Relaxed structures from a DFT study of an O vacancy holding one H in amorphous In-Ga-Zn oxide (In:Ga:Zn = 2:1:3)

They can include metastable forms and reference structures, such as a clean host or a free molecule. Learned potentials proposed many of the starting structures, and made any amorphous part.

A periodic cell (Ga12HIn24O89Zn36, charge +1), relaxed in r2SCAN:
162
Lattice="12.6289 0 0 0 12.6289 0 0 0 12.6289" pbc="T T T"
O 4.639 1.031 0.084
O 8.319 2.689 0.101
Zn 4.301 5.529 0.446
O 10.28 4.934 0.535
Zn 11.802 11.916 0.543
O 5.623 4.166 0.664
O 0.22 6.962 0.716
O 0.607 3.695 0.828
O 7.601 7.27 0.826
O 8.689 10.362 0.752
O 0.655 0.552 0.891
Zn 11.832 8.719 1.071
In 6.63 11.346 1.058
Zn 9.017 1.318 1.184
Zn 8.931 5.993 1.6
Zn 1.409 2.221 1.797
In 1.424 5.576 1.808
O 1.973 10.193 1.767
In 11.414 3.693 1.893
Zn 4.504 1.085 1.975
Zn 1.714 12.076 2.105
O 4.878 6.188 2.249
In 5.966 7.878 2.245
O 6.191 2.134 2.28
O 10.932 11.726 2.313
O 8.141 12.555 2.314
Ga 6.16 4.045 2.431
Ga 9.265 11.033 2.398
O 6.725 9.781 2.471
O 10.022 2.296 2.671
O 5.419 12.104 2.712
O 2.776 1.202 2.774
O 7.861 4.724 2.865
O 11.778 8.85 2.962
O 2.536 4.216 3.086
O 12.367 5.126 3.109
O 9.698 6.932 3.123
Ga 2.433 8.929 3.063
O 0.071 2.396 3.24
O 2.177 7.098 3.158
O 4.265 9.059 3.234
Zn 11.659 6.883 3.302
In 11.458 0.758 3.466
O 0.554 12.109 3.687
Ga 4.786 10.748 3.787
In 6.768 0.803 3.857
Zn 9.007 3.382 3.972
O 5.11 4.109 3.999
In 3.766 5.826 4.046
O 9.116 10.143 4.029
Zn 3.773 2.675 4.094
Zn 12.55 10.308 4.115
O 6.891 7.703 4.2
Ga 7.433 9.457 4.164
In 0.954 3.925 4.531
In 8.323 6.18 4.502
O 3.354 11.52 4.612
Zn 10.457 8.572 4.661
O 1.568 9.35 4.675
In 1.987 0.478 4.802
O 7.642 2.46 5.035
O 5.029 1.427 5.076
O 6.025 10.194 5.166
O 9.69 4.684 5.313
O 11.928 6.985 5.278
O 10.9 0.478 5.439
O 2.267 2.43 5.431
O 7.885 12.389 5.433
Zn 6.074 3.648 5.646
O 2.112 5.525 5.601
In 1.315 7.506 5.681
H 9.197 7.913 5.669
O 11.403 9.969 5.693
Zn 9.961 11.352 5.736
O 4.641 6.447 5.922
O 12.173 3.405 5.979
O 7.166 5.23 5.959
Zn 5.119 8.46 6.009
Zn 11.4 5.273 6.068
Ga 8.109 1.314 6.434
In 2.646 10.612 6.369
O 1.277 12.171 6.545
Ga 11.341 1.875 6.608
O 3.342 8.722 6.657
Zn 8.692 4.538 7.013
In 6.81 11.182 6.965
In 4.675 1.228 7.132
Zn 6.376 6.531 7.091
O 8.906 10.472 7.131
O 9.602 2.033 7.197
Zn 1.549 2.514 7.3
O 4.984 3.496 7.308
In 3.534 5.227 7.32
O 6.701 8.511 7.331
Zn 8.792 8.458 7.292
O 4.656 11.585 7.303
Zn 11.903 9.2 7.441
O 6.78 0.839 7.692
O 0.84 7.982 7.673
O 8.708 6.462 7.916
O 11.615 5.482 7.996
O 12.502 1.667 8.083
O 1.915 4.196 8.245
O 2.96 1.436 8.254
O 8.094 3.76 8.617
O 10.497 8.336 8.643
Zn 2.707 8.558 8.559
O 2.265 10.68 8.65
In 0.609 12.181 8.561
O 5.79 5.94 8.826
Ga 10.353 6.505 8.796
O 11.807 10.651 8.792
In 0.803 6.071 8.912
O 2.892 6.632 8.95
Zn 9.337 10.957 8.959
Ga 4.051 11.059 9.002
Zn 9.037 2.188 9.062
O 7.126 10.893 9.069
In 6.089 3.823 9.264
Zn 6.433 9.029 9.262
Zn 3.044 2.86 9.569
Zn 7.706 6.263 9.588
O 4.506 9.327 9.561
O 9.248 0.288 9.701
Zn 12.468 3.028 9.716
In 6.827 0.133 9.926
O 4.711 12.344 10.105
Zn 4.28 6.05 10.182
O 4.27 4.082 10.333
O 6.577 2.116 10.36
O 10.565 2.677 10.386
O 12.429 0.167 10.478
O 9.914 5.852 10.48
O 0.14 7.527 10.487
In 11.55 9.318 10.468
O 0.132 4.823 10.587
O 7.383 7.97 10.606
Ga 10.753 0.838 10.724
O 9.61 10.221 10.744
O 1.529 2.422 10.757
O 7.316 4.921 11
In 9.177 4.046 11.431
Zn 4.477 8.924 11.535
Zn 1.274 0.752 11.655
Zn 1.538 4.059 11.75
In 11.537 6.193 11.803
O 4.851 7.002 11.803
O 2.556 8.84 11.762
Zn 1.604 7.242 11.859
Zn 8.989 11.682 11.852
O 2.439 11.808 11.892
Ga 4.259 12.085 11.861
Zn 6.665 6.396 11.995
O 7.24 12.504 12.036
In 8.677 8.682 12.068
O 10.627 8.101 12.264
In 6.282 2.361 12.405
O 12.486 10.204 12.395
O 10.319 0.378 12.475
O 2.469 5.577 12.542
Ga 1.732 10.228 12.526
O 5.049 10.532 12.532

A periodic cell (Ga12HIn24O89Zn36, charge +1), relaxed in HSE06:
162
Lattice="12.6289 0 0 0 12.6289 0 0 0 12.6289" pbc="T T T"
O 4.665 1.026 0.083
O 8.292 2.674 0.081
O 10.28 4.922 0.533
Zn 4.305 5.556 0.457
Zn 11.799 11.925 0.552
O 5.589 4.152 0.688
O 0.198 6.938 0.716
O 0.603 3.688 0.838
O 7.602 7.28 0.823
O 8.697 10.357 0.761
O 0.668 0.542 0.883
Zn 11.838 8.712 1.064
In 6.629 11.341 1.062
Zn 9.008 1.329 1.187
Zn 8.918 5.987 1.6
Zn 1.401 2.205 1.803
In 1.417 5.568 1.81
O 1.974 10.189 1.776
In 11.419 3.693 1.891
Zn 4.517 1.074 1.97
Zn 1.714 12.074 2.115
O 6.181 2.136 2.314
O 4.883 6.209 2.261
In 5.986 7.877 2.262
O 10.916 11.76 2.313
O 8.126 12.559 2.31
Ga 6.147 4.038 2.442
Ga 9.258 11.053 2.4
O 6.734 9.777 2.466
O 10.027 2.314 2.666
O 5.428 12.097 2.723
O 2.787 1.198 2.778
O 7.842 4.729 2.869
O 11.771 8.847 2.96
O 2.519 4.223 3.095
O 12.366 5.115 3.104
O 9.69 6.92 3.119
O 2.191 7.094 3.13
Ga 2.45 8.921 3.063
O 0.06 2.389 3.232
O 4.276 9.067 3.236
Zn 11.644 6.868 3.297
In 11.457 0.763 3.473
O 0.55 12.109 3.693
Ga 4.787 10.75 3.796
In 6.755 0.809 3.869
Zn 8.992 3.39 3.971
O 5.086 4.114 3.998
In 3.753 5.826 4.036
O 9.116 10.162 4.026
Zn 3.763 2.668 4.105
Zn 12.57 10.291 4.124
O 6.909 7.718 4.199
Ga 7.438 9.473 4.16
In 0.945 3.913 4.523
In 8.322 6.187 4.497
Zn 10.464 8.586 4.647
O 3.354 11.517 4.621
O 1.583 9.321 4.675
In 1.987 0.462 4.802
O 7.632 2.467 5.042
O 5.022 1.425 5.087
O 6.037 10.203 5.166
O 9.673 4.697 5.311
O 11.918 6.982 5.265
O 10.908 0.476 5.434
O 2.239 2.411 5.417
O 7.856 12.409 5.436
Zn 6.067 3.672 5.64
O 2.092 5.532 5.587
In 1.286 7.495 5.67
H 9.186 7.919 5.654
O 11.415 9.963 5.701
Zn 9.983 11.345 5.753
O 12.149 3.404 5.947
O 7.156 5.256 5.944
O 4.613 6.446 5.919
Zn 5.133 8.469 6.006
Zn 11.388 5.269 6.067
Ga 8.099 1.327 6.437
In 2.669 10.626 6.384
O 1.295 12.167 6.549
Ga 11.345 1.874 6.601
O 3.374 8.759 6.665
Zn 8.669 4.571 7.012
In 6.811 11.206 6.96
In 4.697 1.237 7.132
Zn 6.344 6.521 7.098
O 8.896 10.486 7.135
O 9.61 1.999 7.195
Zn 1.571 2.49 7.301
O 4.974 3.524 7.301
In 3.503 5.217 7.29
O 6.705 8.493 7.336
Zn 8.789 8.454 7.291
O 4.675 11.595 7.31
Zn 11.916 9.19 7.454
O 6.779 0.85 7.697
O 0.86 7.965 7.658
O 8.733 6.454 7.922
O 11.636 5.507 7.989
O 12.515 1.66 8.061
O 2.999 1.449 8.246
O 1.912 4.191 8.232
Zn 2.728 8.545 8.537
O 8.068 3.735 8.587
O 10.499 8.338 8.645
O 2.284 10.698 8.645
In 0.613 12.166 8.555
Ga 10.371 6.511 8.798
O 11.872 10.62 8.817
O 5.831 5.941 8.851
In 0.813 6.067 8.915
O 2.898 6.612 8.928
Zn 9.267 10.956 8.982
Ga 4.065 11.056 9.001
Zn 9.049 2.19 9.051
O 7.112 10.907 9.059
In 6.09 3.824 9.252
Zn 6.432 9.024 9.259
Zn 3.046 2.868 9.569
Zn 7.731 6.254 9.593
O 4.51 9.329 9.571
O 9.239 0.287 9.71
Zn 12.476 3.014 9.727
In 6.814 0.137 9.941
O 4.716 12.329 10.115
Zn 4.295 6.041 10.164
O 4.29 4.078 10.323
O 12.428 0.199 10.448
O 6.548 2.114 10.356
O 10.555 2.674 10.388
O 9.932 5.831 10.471
O 0.134 7.521 10.485
In 11.548 9.311 10.469
O 0.136 4.827 10.584
O 7.408 7.978 10.612
Ga 10.744 0.835 10.719
O 9.618 10.214 10.747
O 1.54 2.428 10.763
O 7.339 4.923 11.019
In 9.181 4.042 11.45
Zn 4.456 8.927 11.544
Zn 1.275 0.741 11.642
Zn 1.522 4.064 11.763
In 11.533 6.191 11.794
O 4.85 6.999 11.792
O 2.543 8.836 11.791
Zn 1.589 7.24 11.875
Zn 8.991 11.675 11.861
O 2.45 11.805 11.901
Ga 4.269 12.081 11.867
Zn 6.675 6.435 11.966
O 7.233 12.456 12.021
In 8.687 8.689 12.079
O 10.627 8.097 12.251
In 6.256 2.402 12.381
O 12.488 10.207 12.4
O 10.319 0.377 12.464
Ga 1.731 10.235 12.537
O 5.045 10.533 12.548
O 2.464 5.578 12.562

A periodic cell (Ga12HIn24O89Zn36, charge +1), relaxed in r2SCAN:
162
Lattice="12.6289 0 0 0 12.6289 0 0 0 12.6289" pbc="T T T"
O 4.623 1.022 0.079
O 8.333 2.687 0.119
O 10.285 4.915 0.55
Zn 4.247 5.558 0.494
Zn 11.813 11.89 0.503
O 5.75 4.295 0.6
O 0.237 6.934 0.686
O 7.585 7.218 0.818
O 8.661 10.349 0.752
O 0.656 0.528 0.897
O 0.58 3.699 0.863
Zn 11.878 8.712 1.022
In 6.622 11.345 1.046
Zn 9.063 1.308 1.167
Zn 8.954 5.986 1.612
O 2.073 10.2 1.744
Zn 1.374 2.202 1.793
In 1.384 5.585 1.839
Zn 4.441 1.058 1.961
In 11.402 3.728 1.957
Zn 1.677 12.033 2.123
O 6.109 2.199 2.227
O 4.925 6.147 2.276
In 5.97 7.878 2.261
O 10.919 11.733 2.259
O 8.113 12.589 2.273
Ga 6.141 4.125 2.434
Ga 9.245 11.065 2.383
O 6.699 9.79 2.477
O 10.021 2.289 2.676
O 5.399 12.11 2.69
O 2.737 1.199 2.783
O 7.848 4.758 2.889
O 12.123 8.803 2.855
O 2.529 4.214 3.089
O 9.715 6.923 3.102
Ga 2.393 8.928 3.072
O 12.344 5.178 3.167
O 2.204 7.085 3.164
O 0.057 2.389 3.257
O 4.251 9.024 3.278
In 11.463 0.731 3.443
Zn 11.63 7.009 3.366
O 0.525 12.046 3.705
In 6.726 0.857 3.808
Ga 4.787 10.736 3.767
Zn 8.982 3.398 3.928
O 5.093 4.114 4.004
In 3.747 5.817 4.049
O 9.113 10.261 4.035
Zn 3.753 2.671 4.083
Ga 7.475 9.495 4.149
Zn 12.481 10.214 4.135
O 6.901 7.738 4.216
In 0.948 3.914 4.531
In 8.38 6.24 4.533
O 3.35 11.509 4.591
O 1.576 9.34 4.716
In 1.966 0.455 4.794
O 4.995 1.425 5.049
O 7.604 2.525 5.02
O 6.036 10.207 5.162
O 9.72 4.65 5.293
O 10.921 0.414 5.416
O 2.259 2.412 5.435
O 11.946 6.917 5.361
O 7.795 12.47 5.37
Zn 10.454 8.181 5.497
Zn 6.066 3.72 5.647
O 2.089 5.509 5.615
In 1.36 7.505 5.718
Zn 10.007 11.29 5.653
O 11.422 9.859 5.765
O 4.614 6.423 5.922
Zn 5.135 8.458 5.912
O 12.207 3.338 6.008
O 7.213 5.272 5.982
Zn 11.413 5.164 6.13
Ga 8.064 1.353 6.404
In 2.652 10.602 6.358
Ga 11.353 1.796 6.594
O 1.282 12.165 6.552
O 3.387 8.718 6.652
Zn 8.688 4.304 6.921
Zn 8.585 8.736 6.854
In 6.743 11.329 6.915
In 4.623 1.268 7.101
O 9.607 2.029 7.129
Zn 6.267 6.481 7.091
O 8.862 10.642 7.093
Zn 1.51 2.5 7.295
O 4.955 3.525 7.286
In 3.49 5.18 7.316
H 8.8 6.775 7.283
O 6.705 8.441 7.309
O 4.608 11.616 7.288
Zn 11.983 9.2 7.566
O 6.735 0.868 7.667
O 0.897 7.961 7.708
O 11.671 5.458 8.032
O 8.824 6.139 8.029
O 12.481 1.622 8.095
O 2.935 1.446 8.26
O 1.883 4.168 8.269
O 7.99 3.565 8.487
Zn 2.778 8.532 8.556
O 2.268 10.662 8.644
In 0.636 12.171 8.578
O 10.559 8.306 8.732
O 11.827 10.66 8.836
O 5.854 5.938 8.865
Ga 10.471 6.503 8.892
O 2.944 6.597 8.944
Zn 9.059 2.131 9.025
In 0.851 6.053 8.957
O 7.093 10.932 9.007
Zn 9.283 10.926 8.964
Ga 4.045 11.056 8.996
Zn 6.446 9.073 9.212
In 6.091 3.805 9.277
O 4.517 9.32 9.549
Zn 3.037 2.855 9.588
O 9.248 0.273 9.686
Zn 12.484 3.013 9.716
Zn 7.657 6.354 9.699
In 6.811 0.15 9.921
O 4.705 12.341 10.092
Zn 4.332 6.054 10.198
O 4.269 4.087 10.318
O 6.513 2.104 10.404
O 10.566 2.652 10.352
O 12.446 0.164 10.49
O 9.928 5.836 10.521
O 0.161 7.5 10.503
O 7.426 8.068 10.531
In 11.539 9.308 10.499
O 0.129 4.797 10.609
Ga 10.761 0.808 10.701
O 9.597 10.226 10.745
O 1.534 2.41 10.782
O 7.388 4.857 10.938
In 9.233 4.001 11.441
Zn 4.554 8.865 11.531
Zn 1.292 0.732 11.665
Zn 1.516 4.036 11.788
In 11.548 6.178 11.832
O 4.95 6.946 11.827
O 2.625 8.796 11.782
Ga 4.268 12.07 11.848
Zn 1.623 7.229 11.862
Zn 8.973 11.671 11.853
O 2.451 11.787 11.86
O 7.232 12.511 12.025
In 8.647 8.65 12.073
Zn 6.644 6.005 12.245
O 10.622 8.104 12.266
O 12.536 10.193 12.359
O 10.323 0.362 12.451
In 6.3 2.328 12.455
Ga 1.787 10.199 12.512
O 5.068 10.516 12.505
O 2.457 5.551 12.569

A periodic cell (Ga12HIn24O89Zn36, charge +1), relaxed in HSE06:
162
Lattice="12.6289 0 0 0 12.6289 0 0 0 12.6289" pbc="T T T"
O 4.649 1.016 0.08
O 8.32 2.674 0.108
Zn 4.247 5.585 0.505
Zn 11.811 11.9 0.509
O 5.744 4.295 0.609
O 10.29 4.905 0.553
O 0.219 6.914 0.691
O 7.59 7.214 0.811
O 8.671 10.345 0.756
O 0.67 0.517 0.885
O 0.578 3.693 0.875
Zn 11.884 8.708 1.015
In 6.624 11.342 1.047
Zn 9.067 1.314 1.172
Zn 8.95 5.983 1.62
Zn 1.365 2.182 1.798
In 1.379 5.577 1.841
O 2.064 10.192 1.755
Zn 4.453 1.043 1.959
In 11.41 3.728 1.958
Zn 1.674 12.03 2.131
O 6.103 2.203 2.244
O 4.932 6.166 2.283
In 5.995 7.873 2.273
O 10.9 11.778 2.256
O 8.099 12.593 2.266
Ga 6.135 4.122 2.439
Ga 9.241 11.082 2.381
O 6.712 9.781 2.459
O 10.027 2.309 2.677
O 5.412 12.103 2.701
O 2.748 1.194 2.785
O 7.833 4.763 2.894
O 12.072 8.808 2.855
O 2.515 4.222 3.099
O 9.709 6.906 3.113
O 2.226 7.082 3.126
Ga 2.42 8.92 3.073
O 12.347 5.167 3.162
O 0.049 2.383 3.251
O 4.268 9.037 3.28
Zn 11.624 6.999 3.359
In 11.461 0.738 3.456
O 0.52 12.047 3.709
In 6.718 0.867 3.815
Ga 4.786 10.744 3.779
Zn 8.972 3.41 3.933
O 5.074 4.121 3.996
In 3.737 5.819 4.04
O 9.106 10.286 4.032
Zn 3.743 2.669 4.089
Ga 7.474 9.515 4.136
Zn 12.497 10.194 4.139
O 6.918 7.755 4.212
In 0.942 3.905 4.524
In 8.374 6.249 4.536
O 3.344 11.505 4.599
O 1.588 9.31 4.71
In 1.962 0.442 4.792
O 7.594 2.537 5.028
O 4.989 1.426 5.052
O 6.047 10.221 5.158
O 9.705 4.666 5.298
O 10.931 0.415 5.415
O 2.233 2.395 5.419
O 11.945 6.92 5.352
O 7.769 12.498 5.376
Zn 10.457 8.193 5.481
Zn 6.056 3.745 5.638
O 2.076 5.519 5.601
In 1.339 7.499 5.72
Zn 10.021 11.283 5.669
O 11.434 9.859 5.779
O 4.592 6.425 5.915
Zn 5.138 8.471 5.911
O 12.186 3.343 5.976
O 7.204 5.298 5.972
Zn 11.407 5.17 6.13
Ga 8.049 1.375 6.414
In 2.666 10.614 6.37
Ga 11.356 1.802 6.586
O 1.295 12.161 6.553
O 3.4 8.748 6.655
Zn 8.552 8.741 6.839
Zn 8.665 4.325 6.914
In 6.742 11.352 6.912
In 4.641 1.279 7.095
O 9.613 2.004 7.126
Zn 6.24 6.477 7.096
O 8.845 10.647 7.093
Zn 1.532 2.481 7.295
O 4.942 3.548 7.274
In 3.467 5.174 7.292
H 8.812 6.758 7.298
O 6.686 8.432 7.314
O 4.62 11.623 7.289
Zn 11.991 9.187 7.582
O 6.725 0.871 7.671
O 0.913 7.946 7.703
O 11.69 5.474 8.029
O 8.84 6.131 8.041
O 12.495 1.619 8.071
O 2.972 1.457 8.247
O 1.883 4.167 8.255
O 7.947 3.515 8.432
Zn 2.794 8.522 8.54
O 2.28 10.683 8.637
In 0.631 12.158 8.566
O 10.581 8.291 8.75
O 5.881 5.93 8.877
Ga 10.486 6.495 8.902
O 2.949 6.579 8.926
O 11.879 10.633 8.864
Zn 9.071 2.137 9.015
In 0.859 6.047 8.961
O 7.078 10.948 9
Zn 9.227 10.93 8.979
Ga 4.053 11.059 8.991
Zn 6.443 9.077 9.216
In 6.095 3.803 9.273
Zn 3.039 2.86 9.584
O 4.514 9.327 9.558
O 9.241 0.273 9.688
Zn 12.492 2.997 9.727
Zn 7.667 6.358 9.709
In 6.796 0.154 9.933
O 4.707 12.33 10.101
Zn 4.344 6.042 10.181
O 4.288 4.08 10.308
O 6.506 2.105 10.41
O 10.554 2.65 10.353
O 12.445 0.199 10.456
O 9.952 5.809 10.523
O 0.166 7.49 10.508
O 7.443 8.079 10.536
In 11.535 9.296 10.502
O 0.134 4.797 10.607
Ga 10.751 0.805 10.693
O 9.602 10.219 10.743
O 1.548 2.413 10.787
O 7.415 4.852 10.942
In 9.243 3.997 11.464
Zn 4.538 8.867 11.539
Zn 1.294 0.718 11.648
Zn 1.501 4.037 11.8
In 11.55 6.176 11.828
O 4.95 6.939 11.817
O 2.617 8.79 11.816
Zn 1.613 7.225 11.879
Zn 8.975 11.662 11.856
O 2.463 11.782 11.871
Ga 4.278 12.065 11.853
O 7.226 12.473 12.012
In 8.655 8.652 12.078
Zn 6.64 6 12.241
O 10.62 8.099 12.253
O 10.322 0.359 12.437
In 6.29 2.35 12.448
O 12.538 10.196 12.363
Ga 1.786 10.204 12.523
O 5.069 10.518 12.518
O 2.453 5.547 12.59

A periodic cell (Ga12HIn24O89Zn36, charge +1), relaxed in r2SCAN:
162
Lattice="12.6289 0 0 0 12.6289 0 0 0 12.6289" pbc="T T T"
O 4.657 1.033 0.067
O 8.346 2.725 0.154
Zn 4.259 5.542 0.486
Zn 11.821 11.884 0.493
O 5.771 4.271 0.589
O 10.306 4.95 0.56
O 0.254 6.967 0.688
O 8.663 10.359 0.735
O 7.568 7.2 0.764
O 0.641 0.555 0.922
O 0.57 3.729 0.87
Zn 11.882 8.725 1.043
In 6.638 11.343 1.055
Zn 9.045 1.325 1.2
Zn 8.953 6.019 1.571
Zn 1.404 2.243 1.79
O 2.093 10.208 1.769
In 1.366 5.618 1.853
Zn 4.498 1.064 1.961
In 11.4 3.753 1.964
Zn 1.711 12.055 2.103
O 6.185 2.145 2.23
O 4.859 6.218 2.235
In 5.959 7.899 2.232
O 10.937 11.692 2.254
O 8.142 12.578 2.304
Ga 6.195 4.037 2.405
Ga 9.258 11.038 2.376
O 6.733 9.777 2.472
O 10.032 2.31 2.683
O 5.431 12.112 2.713
O 2.773 1.227 2.764
O 7.875 4.727 2.852
O 12.062 8.826 2.88
O 2.496 4.236 3.094
O 9.658 6.973 3.076
Ga 2.401 8.958 3.115
O 0.079 2.416 3.243
O 12.312 5.213 3.179
O 2.169 7.116 3.218
O 4.256 9.052 3.348
In 11.499 0.745 3.352
Zn 11.567 7.035 3.396
O 0.538 12.048 3.669
Ga 4.778 10.776 3.803
In 6.788 0.838 3.867
O 5.089 4.103 3.93
Zn 9.014 3.381 3.982
In 3.734 5.809 4.011
Zn 3.742 2.662 4.063
O 9.098 10.284 4.06
O 6.844 7.742 4.217
Ga 7.473 9.482 4.168
Zn 12.442 10.243 4.15
In 8.311 6.205 4.44
In 0.908 3.927 4.542
O 3.338 11.546 4.61
O 1.541 9.376 4.734
In 1.923 0.464 4.79
O 7.611 2.537 5.042
O 5.019 1.456 5.054
O 6.061 10.251 5.167
O 10.993 0.485 5.323
O 9.675 4.702 5.307
O 2.245 2.417 5.43
O 11.873 6.988 5.381
Zn 10.368 8.305 5.487
O 7.852 12.543 5.495
Zn 6.019 3.679 5.614
O 1.99 5.5 5.628
Zn 9.95 11.489 5.559
In 1.312 7.513 5.686
Zn 5.109 8.459 5.845
O 11.359 9.941 5.785
O 7.101 5.307 5.897
O 4.495 6.403 5.895
O 12.139 3.368 6.003
Zn 11.376 5.216 6.135
In 2.627 10.616 6.376
O 1.247 12.173 6.548
Ga 7.977 1.524 6.58
Ga 11.338 1.8 6.592
O 3.387 8.737 6.634
Zn 8.448 7.853 6.849
In 6.725 11.355 6.911
Zn 8.611 4.599 6.956
In 4.549 1.233 7.083
Zn 6.094 6.413 7.068
H 9.265 9.871 7.082
O 4.862 3.509 7.242
O 9.05 10.814 7.194
O 9.663 1.689 7.284
Zn 1.492 2.491 7.28
In 3.383 5.133 7.284
O 6.627 8.359 7.267
O 4.547 11.602 7.27
Zn 11.988 9.23 7.557
O 6.608 0.825 7.701
O 0.903 7.989 7.695
O 7.815 3.279 8.039
O 11.602 5.483 8.044
O 8.705 6.287 8.04
O 12.487 1.648 8.098
O 2.873 1.405 8.269
O 1.805 4.138 8.303
Zn 2.816 8.495 8.527
In 0.66 12.228 8.594
O 2.241 10.693 8.672
O 5.807 5.851 8.847
O 10.64 8.324 8.776
O 11.789 10.724 8.841
In 0.79 6.095 8.947
O 2.914 6.55 8.927
Ga 10.355 6.53 8.865
O 7.02 10.909 8.93
Ga 4.036 11.054 8.997
Zn 9.729 11.115 9.005
Zn 9.046 2.195 9.067
Zn 6.449 9.068 9.149
In 6.088 3.734 9.191
O 4.497 9.305 9.526
Zn 3.006 2.812 9.597
Zn 12.5 3.067 9.659
Zn 7.58 6.386 9.665
O 9.257 0.283 9.795
In 6.828 0.099 9.899
O 4.705 12.346 10.097
Zn 4.29 5.949 10.178
O 6.743 2.109 10.346
O 10.532 2.713 10.338
O 4.306 3.974 10.314
O 12.431 0.187 10.516
O 9.937 5.865 10.546
O 0.222 7.527 10.528
O 7.368 8.087 10.537
In 11.572 9.29 10.532
O 0.122 4.817 10.606
Ga 10.772 0.892 10.763
O 1.51 2.417 10.8
O 7.4 4.815 10.842
O 9.642 10.244 10.763
In 9.247 4.052 11.489
Zn 4.597 8.832 11.498
Zn 1.288 0.74 11.69
Zn 1.496 4.049 11.791
In 11.57 6.207 11.824
O 4.944 6.886 11.765
O 2.679 8.794 11.833
Zn 8.988 11.706 11.842
Zn 1.669 7.232 11.876
O 2.467 11.808 11.925
Ga 4.29 12.064 11.856
In 8.652 8.666 12.033
O 7.225 12.53 12.033
Zn 6.647 5.967 12.185
O 10.626 8.114 12.282
In 6.343 2.302 12.392
O 12.569 10.194 12.367
O 10.334 0.405 12.499
Ga 1.821 10.194 12.537
O 5.097 10.503 12.494
O 2.46 5.542 12.58

A periodic cell (Ga12HIn24O89Zn36, charge +1), relaxed in HSE06:
162
Lattice="12.6289 0 0 0 12.6289 0 0 0 12.6289" pbc="T T T"
O 4.683 1.027 0.067
O 8.326 2.708 0.132
Zn 4.258 5.578 0.505
Zn 11.817 11.892 0.503
O 5.756 4.275 0.603
O 10.304 4.934 0.559
O 0.232 6.941 0.691
O 8.67 10.351 0.743
O 7.573 7.205 0.768
O 0.654 0.542 0.907
O 0.57 3.721 0.879
Zn 11.886 8.716 1.033
In 6.641 11.337 1.056
Zn 9.043 1.331 1.199
Zn 8.95 6.013 1.577
Zn 1.39 2.22 1.793
O 2.079 10.199 1.779
In 1.362 5.608 1.854
Zn 4.505 1.051 1.956
In 11.406 3.752 1.959
Zn 1.709 12.052 2.112
O 6.17 2.153 2.253
O 4.876 6.239 2.251
In 5.992 7.898 2.254
O 10.917 11.736 2.255
O 8.124 12.582 2.294
Ga 6.183 4.04 2.414
Ga 9.249 11.057 2.377
O 6.748 9.778 2.476
O 10.037 2.325 2.678
O 5.438 12.105 2.72
O 2.78 1.22 2.764
O 7.859 4.73 2.858
O 12.016 8.829 2.876
O 2.489 4.246 3.106
O 9.655 6.95 3.085
Ga 2.429 8.946 3.112
O 0.068 2.411 3.237
O 12.317 5.2 3.171
O 2.19 7.109 3.178
O 4.275 9.06 3.34
In 11.496 0.753 3.368
Zn 11.565 7.021 3.385
O 0.535 12.054 3.675
Ga 4.786 10.775 3.811
In 6.767 0.847 3.868
O 5.072 4.114 3.931
Zn 9 3.386 3.981
In 3.728 5.816 4.005
Zn 3.731 2.665 4.068
Zn 12.471 10.221 4.144
O 9.101 10.307 4.059
O 6.874 7.755 4.218
Ga 7.483 9.498 4.174
In 8.309 6.2 4.441
In 0.905 3.92 4.534
O 3.334 11.531 4.609
O 1.559 9.339 4.729
In 1.933 0.45 4.787
O 7.595 2.542 5.041
O 5 1.45 5.054
O 6.07 10.256 5.173
O 10.993 0.487 5.327
O 9.658 4.706 5.312
O 2.218 2.401 5.413
O 11.868 6.988 5.369
Zn 10.365 8.315 5.462
O 7.81 12.557 5.49
Zn 6.017 3.706 5.609
O 1.975 5.509 5.617
Zn 10.001 11.461 5.572
In 1.284 7.503 5.687
O 11.383 9.932 5.788
O 7.099 5.329 5.899
O 4.474 6.405 5.893
Zn 5.123 8.472 5.867
O 12.126 3.375 5.973
Zn 11.365 5.219 6.133
In 2.641 10.627 6.384
O 1.259 12.168 6.544
Ga 7.97 1.525 6.567
Ga 11.34 1.814 6.58
O 3.409 8.773 6.649
Zn 8.439 7.843 6.865
In 6.713 11.383 6.91
Zn 8.593 4.605 6.964
In 4.569 1.251 7.079
Zn 6.069 6.403 7.08
H 9.24 9.887 7.074
O 9.657 1.727 7.25
O 4.858 3.533 7.234
O 9.054 10.829 7.192
Zn 1.511 2.473 7.279
In 3.362 5.128 7.264
O 6.616 8.34 7.283
O 4.55 11.621 7.273
Zn 11.991 9.213 7.571
O 6.609 0.844 7.702
O 0.917 7.977 7.689
O 11.622 5.502 8.039
O 12.492 1.641 8.072
O 7.813 3.286 8.061
O 8.721 6.284 8.052
O 2.911 1.422 8.254
O 1.805 4.136 8.288
Zn 2.838 8.48 8.515
In 0.641 12.212 8.575
O 2.239 10.723 8.667
O 10.652 8.313 8.789
O 5.832 5.84 8.862
O 2.918 6.532 8.914
Ga 10.368 6.521 8.87
O 11.796 10.711 8.854
O 7.009 10.925 8.911
Zn 9.064 2.188 9.046
In 0.798 6.091 8.951
Ga 4.032 11.063 8.992
Zn 9.738 11.111 9.009
In 6.093 3.733 9.194
Zn 6.449 9.08 9.159
O 4.49 9.319 9.534
Zn 3.009 2.819 9.594
Zn 12.512 3.055 9.671
Zn 7.595 6.381 9.675
O 9.267 0.285 9.779
In 6.817 0.098 9.906
O 4.707 12.332 10.105
Zn 4.304 5.937 10.168
O 10.529 2.709 10.342
O 4.322 3.968 10.309
O 6.702 2.098 10.352
O 12.434 0.213 10.482
O 9.958 5.836 10.542
O 0.219 7.52 10.53
O 7.386 8.092 10.543
In 11.565 9.274 10.537
O 0.132 4.822 10.604
Ga 10.768 0.889 10.756
O 1.523 2.42 10.805
O 9.652 10.234 10.765
O 7.415 4.817 10.866
In 9.249 4.043 11.497
Zn 4.574 8.839 11.506
Zn 1.292 0.724 11.67
Zn 1.486 4.051 11.803
In 11.567 6.199 11.819
O 4.938 6.887 11.761
Zn 8.989 11.693 11.843
Zn 1.653 7.23 11.893
O 2.664 8.791 11.857
O 2.482 11.803 11.934
Ga 4.303 12.06 11.861
In 8.657 8.668 12.039
O 7.222 12.478 12.011
Zn 6.639 5.977 12.189
O 10.62 8.103 12.27
In 6.32 2.34 12.379
O 12.568 10.194 12.367
O 10.331 0.398 12.482
Ga 1.819 10.199 12.546
O 5.095 10.504 12.513
O 2.456 5.543 12.602
